Relaxed structures: Pm-3m RbCaF3(100) on I-4 ZnIn2Te4(001)

4 cells of RbCaF3(100) on 2 of ZnIn2Te4(001), with [011] along [010]; the film is strained by −2.0% and −2.0% in the plane and +0.9% along its normal. The learned potential PET-MAD placed the film on the substrate, for up to three pairs of terminations. DFT then relaxed up to 6 Å on each side of the interface, with the rest of the substrate held and the rest of the film rigid, and the same atoms of each slab alone.

The interface (20 Ca, 60 F, 16 In, 20 Rb, 32 Te and 8 Zn atoms), relaxed in r2SCAN+rVV10:
156
Lattice="0 6.1529 0 -12.3058 0 0 0 0 60.48" pbc="T T F"
Te -7.556 1.841 7.734
Te -10.901 4.318 7.739
Te -1.192 1.985 7.888
Te -4.968 4.168 7.883
In -3.076 6.149 8.233
Zn -9.231 3.079 9.341
In -6.428 0.038 9.436
In -12.042 6.115 9.438
Zn -3.082 3.077 9.537
Te -4.408 1.337 11.066
Te -10.449 1.47 11.141
Te -8.009 4.682 11.145
Te -1.75 4.812 11.067
In -6.153 3.076 12.511
In 0 3.076 12.511
Te -7.782 1.31 13.97
Te -1.629 1.31 13.97
Te -10.677 4.843 13.97
Te -4.524 4.843 13.97
Zn -6.153 0 15.606
Zn 0 0 15.606
In -9.229 3.076 15.606
In -3.077 3.076 15.606
Te -10.996 1.629 17.243
Te -4.843 1.629 17.243
Te -7.463 4.524 17.243
Te -1.31 4.524 17.243
In -9.229 0 18.702
In -3.077 0 18.702
Te -7.6 1.766 20.161
Te -1.447 1.766 20.161
Te -10.859 4.387 20.161
Te -4.705 4.387 20.161
In -6.153 0 21.798
In 0 0 21.798
Zn -9.229 3.076 21.798
Zn -3.077 3.076 21.798
Te -10.54 1.447 23.435
Te -4.387 1.447 23.435
Te -7.919 4.705 23.435
Te -1.766 4.705 23.435
In -6.153 3.076 24.894
In 0 3.076 24.894
Te -7.768 1.224 26.314
Te -1.68 1.334 26.289
Te -10.638 4.866 26.306
Te -4.507 4.809 26.357
In -9.272 2.98 27.851
Zn -0.164 6.041 27.869
Zn -6.051 0.042 27.999
In -3.099 3.036 28.074
Te -11.171 1.737 29.578
Te -7.427 4.325 29.578
Te -1.314 4.535 29.588
Te -4.787 1.554 29.673
In -9.509 5.886 30.507
F -10.655 4.684 31.921
F -8.433 0.795 32.097
Ca -3.474 2.587 32.642
Ca -9.667 2.684 32.6
Ca -0.449 5.685 32.609
Ca -6.489 5.679 32.658
F -2 0.975 32.925
F -11.223 1.163 32.885
F -8.056 4.108 32.947
F -4.924 4.233 32.88
F -1.762 3.984 32.981
F -5.154 1.182 33.06
F -9.684 2.646 34.788
F -0.193 5.539 34.813
F -6.745 5.799 34.838
F -3.475 2.626 34.871
Rb -6.476 2.688 34.945
Rb -9.631 5.714 34.942
Rb -3.468 5.67 34.854
Rb -0.494 2.523 34.952
F -11.173 1.073 37.07
F -8.097 1.073 37.07
F -5.02 1.073 37.07
F -1.944 1.073 37.07
Ca -9.635 2.611 37.07
Ca -3.482 2.611 37.07
F -11.173 4.149 37.07
F -8.097 4.149 37.07
F -5.02 4.149 37.07
F -1.944 4.149 37.07
Ca -6.558 5.687 37.07
Ca -0.405 5.687 37.07
F -9.635 2.611 39.31
Rb -6.558 2.611 39.31
F -3.482 2.611 39.31
Rb -0.405 2.611 39.31
Rb -9.635 5.687 39.31
F -6.558 5.687 39.31
Rb -3.482 5.687 39.31
F -0.405 5.687 39.31
F -11.173 1.073 41.55
F -8.097 1.073 41.55
F -5.02 1.073 41.55
F -1.944 1.073 41.55
Ca -9.635 2.611 41.55
Ca -3.482 2.611 41.55
F -11.173 4.149 41.55
F -8.097 4.149 41.55
F -5.02 4.149 41.55
F -1.944 4.149 41.55
Ca -6.558 5.687 41.55
Ca -0.405 5.687 41.55
F -9.635 2.611 43.79
Rb -6.558 2.611 43.79
F -3.482 2.611 43.79
Rb -0.405 2.611 43.79
Rb -9.635 5.687 43.79
F -6.558 5.687 43.79
Rb -3.482 5.687 43.79
F -0.405 5.687 43.79
F -11.173 1.073 46.03
F -8.097 1.073 46.03
F -5.02 1.073 46.03
F -1.944 1.073 46.03
Ca -9.635 2.611 46.03
Ca -3.482 2.611 46.03
F -11.173 4.149 46.03
F -8.097 4.149 46.03
F -5.02 4.149 46.03
F -1.944 4.149 46.03
Ca -6.558 5.687 46.03
Ca -0.405 5.687 46.03
Rb -6.562 2.609 48.239
Rb -0.409 2.609 48.239
Rb -9.638 5.685 48.239
Rb -3.485 5.685 48.239
F -9.631 2.615 48.261
F -3.478 2.615 48.261
F -6.555 5.691 48.261
F -0.402 5.691 48.261
F -11.176 1.075 50.48
F -8.101 1.07 50.478
F -5.023 1.075 50.48
F -1.949 1.07 50.478
Ca -9.637 2.61 50.509
Ca -3.484 2.61 50.509
F -11.178 4.146 50.478
F -5.025 4.146 50.478
F -8.099 4.151 50.48
F -1.946 4.151 50.48
Ca -6.561 5.687 50.509
Ca -0.408 5.687 50.509
Rb -6.555 2.614 52.55
Rb -0.402 2.614 52.55
Rb -9.631 5.69 52.55
Rb -3.478 5.69 52.55
F -9.628 2.616 52.731
F -3.475 2.616 52.731
F -6.552 5.693 52.731
F -0.399 5.693 52.731

The strained slab of Pm-3m RbCaF3(100) alone (20 Ca, 60 F and 20 Rb atoms), relaxed in r2SCAN+rVV10:
100
Lattice="0 6.1529 0 -12.3058 0 0 0 0 33.6" pbc="T T F"
F -8.258 0.908 6.767
F -2.105 0.908 6.774
F -11.334 1.22 6.781
F -5.18 1.218 6.789
Ca -9.64 2.602 6.778
Ca -3.487 2.603 6.779
F -7.948 3.987 6.782
F -1.795 3.986 6.785
F -11.024 4.296 6.775
F -4.871 4.296 6.775
Ca -6.564 5.679 6.779
Ca -0.411 5.679 6.779
Rb -9.64 5.681 8.948
Rb -3.487 5.682 8.95
F -9.64 2.599 8.96
Rb -6.562 2.606 8.961
F -3.487 2.602 8.962
Rb -0.41 2.605 8.96
F -6.569 5.677 8.961
F -0.411 5.679 8.961
F -11.179 1.064 11.197
F -8.103 1.064 11.197
F -5.026 1.064 11.197
F -1.95 1.064 11.197
Ca -9.641 2.602 11.197
Ca -3.488 2.602 11.197
F -11.179 4.14 11.197
F -8.103 4.14 11.197
F -5.026 4.14 11.197
F -1.95 4.14 11.197
Ca -6.564 5.678 11.197
Ca -0.411 5.678 11.197
F -9.641 2.602 13.437
Rb -6.564 2.602 13.437
F -3.488 2.602 13.437
Rb -0.411 2.602 13.437
Rb -9.641 5.678 13.437
F -6.564 5.678 13.437
Rb -3.488 5.678 13.437
F -0.411 5.678 13.437
F -11.179 1.064 15.677
F -8.103 1.064 15.677
F -5.026 1.064 15.677
F -1.95 1.064 15.677
Ca -9.641 2.602 15.677
Ca -3.488 2.602 15.677
F -11.179 4.14 15.677
F -8.103 4.14 15.677
F -5.026 4.14 15.677
F -1.95 4.14 15.677
Ca -6.564 5.678 15.677
Ca -0.411 5.678 15.677
F -9.641 2.602 17.917
Rb -6.564 2.602 17.917
F -3.488 2.602 17.917
Rb -0.411 2.602 17.917
Rb -9.641 5.678 17.917
F -6.564 5.678 17.917
Rb -3.488 5.678 17.917
F -0.411 5.678 17.917
F -11.179 1.064 20.157
F -8.103 1.064 20.157
F -5.026 1.064 20.157
F -1.95 1.064 20.157
Ca -9.641 2.602 20.157
Ca -3.488 2.602 20.157
F -11.179 4.14 20.157
F -8.103 4.14 20.157
F -5.026 4.14 20.157
F -1.95 4.14 20.157
Ca -6.564 5.678 20.157
Ca -0.411 5.678 20.157
F -9.637 2.606 22.388
Rb -6.568 2.6 22.366
F -3.484 2.606 22.388
Rb -0.415 2.6 22.366
Rb -9.644 5.676 22.366
F -6.561 5.682 22.388
Rb -3.491 5.676 22.366
F -0.408 5.682 22.388
F -11.182 1.066 24.607
F -8.108 1.061 24.605
F -5.029 1.066 24.607
F -1.955 1.061 24.605
Ca -9.643 2.601 24.636
Ca -3.49 2.601 24.636
F -11.184 4.137 24.605
F -8.105 4.142 24.607
F -5.031 4.137 24.605
F -1.952 4.142 24.607
Ca -6.567 5.678 24.636
Ca -0.414 5.678 24.636
Rb -6.561 2.605 26.677
Rb -0.408 2.605 26.677
Rb -9.637 5.681 26.677
Rb -3.484 5.681 26.677
F -9.634 2.607 26.858
F -3.481 2.607 26.858
F -6.558 5.684 26.858
F -0.405 5.684 26.858

The interface (20 Ca, 60 F, 16 In, 20 Rb, 32 Te and 8 Zn atoms), relaxed in r2SCAN+rVV10:
156
Lattice="0 6.1529 0 -12.3058 0 0 0 0 60.48" pbc="T T F"
Te -7.556 1.841 7.704
Te -10.901 4.318 7.709
Te -1.192 1.985 7.858
Te -4.968 4.168 7.853
In -3.076 6.149 8.203
Zn -9.231 3.079 9.311
In -6.428 0.038 9.406
In -12.042 6.115 9.408
Zn -3.082 3.077 9.507
Te -4.408 1.337 11.036
Te -1.75 4.812 11.037
Te -10.449 1.47 11.111
Te -8.009 4.682 11.115
In -6.153 3.076 12.48
In 0 3.076 12.48
Te -7.782 1.31 13.939
Te -1.629 1.31 13.939
Te -10.677 4.843 13.939
Te -4.524 4.843 13.939
Zn -6.153 0 15.576
Zn 0 0 15.576
In -9.229 3.076 15.576
In -3.077 3.076 15.576
Te -10.996 1.629 17.213
Te -4.843 1.629 17.213
Te -7.463 4.524 17.213
Te -1.31 4.524 17.213
In -9.229 0 18.672
In -3.077 0 18.672
Te -7.6 1.766 20.131
Te -1.447 1.766 20.131
Te -10.859 4.387 20.131
Te -4.705 4.387 20.131
In -6.153 0 21.768
In 0 0 21.768
Zn -9.229 3.076 21.768
Zn -3.077 3.076 21.768
Te -10.54 1.447 23.405
Te -4.387 1.447 23.405
Te -7.919 4.705 23.405
Te -1.766 4.705 23.405
In -6.153 3.076 24.864
In 0 3.076 24.864
Te -7.807 1.248 26.277
Te -1.665 1.319 26.269
Te -4.486 4.835 26.267
Te -10.649 4.905 26.274
In -9.224 3.081 27.833
Zn -6.024 0.053 27.906
Zn -0.119 6.106 27.905
In -3.072 3.081 27.995
Te -4.889 1.678 29.555
Te -11.17 1.884 29.577
Te -7.282 4.271 29.59
Te -1.266 4.492 29.558
In -9.227 0.004 30.197
F -9.247 0.01 32.361
Rb -5.809 0.007 32.728
Rb -0.255 0.008 32.735
F -12.24 2.953 32.734
Rb -3.05 3.083 32.666
F -5.997 3.296 32.727
F -3.037 0.049 32.79
Rb -9.249 3.099 32.813
F -7.403 1.287 34.696
F -10.996 4.934 34.773
Ca -9.193 0.029 34.873
Ca -12.266 3.093 34.909
Ca -6.122 3.116 34.894
F -7.982 4.354 34.912
F -1.775 4.355 34.936
Ca -3.039 0.026 34.975
F -4.319 1.836 34.98
F -10.408 1.852 34.969
F -1.207 1.272 35.056
F -4.868 4.932 35.09
F -9.169 0.029 37.11
F -6.204 3.047 37.149
Rb -12.256 0.014 37.215
F -3.02 0.029 37.189
Rb -6.121 0.066 37.214
Rb -9.188 3.118 37.233
Rb -3.04 3.113 37.193
F -12.209 3.167 37.155
Ca -9.19 0.036 39.387
Ca -3.037 0.036 39.387
F -10.728 1.574 39.387
F -7.651 1.574 39.387
F -4.575 1.574 39.387
F -1.499 1.574 39.387
Ca -12.266 3.112 39.387
Ca -6.113 3.112 39.387
F -10.728 4.65 39.387
F -7.651 4.65 39.387
F -4.575 4.65 39.387
F -1.499 4.65 39.387
Rb -12.266 0.036 41.627
F -9.19 0.036 41.627
Rb -6.113 0.036 41.627
F -3.037 0.036 41.627
F -12.266 3.112 41.627
Rb -9.19 3.112 41.627
F -6.113 3.112 41.627
Rb -3.037 3.112 41.627
Ca -9.19 0.036 43.867
Ca -3.037 0.036 43.867
F -10.728 1.574 43.867
F -7.651 1.574 43.867
F -4.575 1.574 43.867
F -1.499 1.574 43.867
Ca -12.266 3.112 43.867
Ca -6.113 3.112 43.867
F -10.728 4.65 43.867
F -7.651 4.65 43.867
F -4.575 4.65 43.867
F -1.499 4.65 43.867
Rb -12.266 0.036 46.106
F -9.19 0.036 46.106
Rb -6.113 0.036 46.106
F -3.037 0.036 46.106
F -12.266 3.112 46.106
Rb -9.19 3.112 46.106
F -6.113 3.112 46.106
Rb -3.037 3.112 46.106
Ca -9.19 0.036 48.346
Ca -3.037 0.036 48.346
F -10.728 1.574 48.346
F -7.651 1.574 48.346
F -4.575 1.574 48.346
F -1.499 1.574 48.346
Ca -12.266 3.112 48.346
Ca -6.113 3.112 48.346
F -10.728 4.65 48.346
F -7.651 4.65 48.346
F -4.575 4.65 48.346
F -1.499 4.65 48.346
Rb -12.266 0.037 50.597
F -9.187 0.037 50.58
Rb -6.113 0.037 50.597
F -3.034 0.037 50.58
F -12.264 3.113 50.58
Rb -9.19 3.113 50.597
F -6.111 3.113 50.58
Rb -3.037 3.113 50.597
Ca -9.188 0.036 52.757
Ca -3.035 0.036 52.757
F -10.73 1.57 52.775
F -7.652 1.576 52.771
F -4.577 1.57 52.775
F -1.499 1.576 52.771
Ca -12.264 3.112 52.757
Ca -6.112 3.112 52.757
F -7.654 4.647 52.775
F -1.501 4.647 52.775
F -10.728 4.653 52.771
F -4.575 4.653 52.771

The strained slab of Pm-3m RbCaF3(100) alone (20 Ca, 60 F and 20 Rb atoms), relaxed in r2SCAN+rVV10:
100
Lattice="0 6.1529 0 -12.3058 0 0 0 0 33.6" pbc="T T F"
F -9.193 0.017 6.762
Rb -6.1 0.034 6.846
F -3.046 0.063 6.761
F -12.243 3.113 6.76
Rb -9.2 3.139 6.848
F -6.098 3.128 6.762
Rb -3.035 3.095 6.847
Rb -12.242 0.053 6.851
Ca -9.183 0.04 8.983
Ca -3.032 0.038 8.981
F -7.335 1.267 9.01
F -1.184 1.268 9.01
F -10.418 1.883 9.011
F -4.262 1.887 9.024
Ca -12.263 3.117 8.982
Ca -6.109 3.116 8.983
F -7.958 4.343 9.023
F -1.808 4.341 9.005
F -11.03 4.961 9.022
F -4.881 4.965 9.022
F -9.186 0.044 11.232
F -3.027 0.037 11.232
F -12.266 3.114 11.231
F -6.111 3.114 11.233
Rb -12.262 0.043 11.304
Rb -6.112 0.041 11.302
Rb -9.188 3.118 11.3
Rb -3.036 3.118 11.301
Ca -9.189 0.039 13.468
Ca -3.035 0.039 13.468
F -10.727 1.577 13.468
F -7.65 1.577 13.468
F -4.574 1.577 13.468
F -1.497 1.577 13.468
Ca -12.265 3.116 13.468
Ca -6.112 3.116 13.468
F -10.727 4.654 13.468
F -7.65 4.654 13.468
F -4.574 4.654 13.468
F -1.497 4.654 13.468
Rb -12.265 0.039 15.708
F -9.189 0.039 15.708
Rb -6.112 0.039 15.708
F -3.035 0.039 15.708
F -12.265 3.116 15.708
Rb -9.189 3.116 15.708
F -6.112 3.116 15.708
Rb -3.035 3.116 15.708
Ca -9.189 0.039 17.948
Ca -3.035 0.039 17.948
F -10.727 1.577 17.948
F -7.65 1.577 17.948
F -4.574 1.577 17.948
F -1.497 1.577 17.948
Ca -12.265 3.116 17.948
Ca -6.112 3.116 17.948
F -10.727 4.654 17.948
F -7.65 4.654 17.948
F -4.574 4.654 17.948
F -1.497 4.654 17.948
Rb -12.265 0.039 20.188
F -9.189 0.039 20.188
Rb -6.112 0.039 20.188
F -3.035 0.039 20.188
F -12.265 3.116 20.188
Rb -9.189 3.116 20.188
F -6.112 3.116 20.188
Rb -3.035 3.116 20.188
Ca -9.189 0.039 22.428
Ca -3.035 0.039 22.428
F -10.727 1.577 22.428
F -7.65 1.577 22.428
F -4.574 1.577 22.428
F -1.497 1.577 22.428
Ca -12.265 3.116 22.428
Ca -6.112 3.116 22.428
F -10.727 4.654 22.428
F -7.65 4.654 22.428
F -4.574 4.654 22.428
F -1.497 4.654 22.428
Rb -12.265 0.04 24.678
F -9.186 0.04 24.662
Rb -6.112 0.04 24.678
F -3.033 0.04 24.662
F -12.262 3.117 24.662
Rb -9.189 3.117 24.678
F -6.11 3.117 24.662
Rb -3.036 3.117 24.678
Ca -9.187 0.039 26.838
Ca -3.034 0.039 26.838
Ca -12.263 3.116 26.838
Ca -6.11 3.116 26.838
F -10.729 1.574 26.857
F -7.651 1.58 26.853
F -4.576 1.574 26.857
F -1.498 1.58 26.853
F -10.727 4.656 26.853
F -7.653 4.65 26.857
F -4.574 4.656 26.853
F -1.5 4.65 26.857
